Relaxed crystal structures

KTeOF3 (P21), relaxed in r2SCAN:
{"group": "P2_1", "cell": {"a": 6.234, "b": 4.733, "c": 7.932, "beta": 100.31}, "sites": [["K", "2a", 0.1465, 0, 0.3308], ["Te", "2a", 0.3486, -0.0468, 0.7994], ["O", "2a", 0.0857, 0.0191, 0.6711], ["F", "2a", 0.2503, 0.0326, 1.0222], ["F", "2a", 0.2862, 0.5728, 0.8615], ["F", "2a", 0.5548, 0.2423, 0.3966]]}

K3Li2Nb5O15 (P4bm), relaxed in r2SCAN:
{"group": "P4bm", "cell": {"a": 12.53, "c": 4.139}, "sites": [["K", "2a", 0, 0, 0.5], ["K", "4c", 0.172, 0.672, 0.5079], ["Li", "4c", 0.3759, 0.8759, 0.575], ["Nb", "2b", 0, 0.5, 0.0134], ["Nb", "8d", 0.0758, 0.2079, 0.0179], ["O", "8d", 0.3459, -0.0028, -0.0635], ["O", "8d", 0.1414, 0.0686, -0.0333], ["O", "4c", 0.2893, 0.7893, -0.0505], ["O", "2b", 0, 0.5, 0.4573], ["O", "8d", 0.0798, 0.2164, 0.459]]}

RbKTa2O6 (R3m), relaxed in r2SCAN:
{"group": "R3m", "cell": {"a": 5.681, "c": 13.929}, "sites": [["K", "3a", 0, 0, 0.25], ["Rb", "3a", 0, 0, 0.7493], ["Ta", "3a", 0, 0, 0.003], ["Ta", "3a", 0, 0, 0.503], ["O", "9b", 0.1661, 0.3322, 0.0791], ["O", "9b", 0.8326, 0.6652, 0.9127]]}

K3NaTa4O12 (R3m), relaxed in r2SCAN:
{"group": "R3m", "cell": {"a": 11.255, "c": 6.895}, "sites": [["Na", "3a", 0, 0, 0.0108], ["K", "9b", 0.1667, 0.3334, 0.3331], ["Ta", "3a", 0, 0, 0.5031], ["Ta", "9b", 0.8332, 0.6664, 0.1693], ["O", "9b", 0.9172, 0.8344, 0.3272], ["O", "9b", 0.0832, 0.1664, 0.6633], ["O", "18c", 0.751, -0.0001, 0.9962]]}
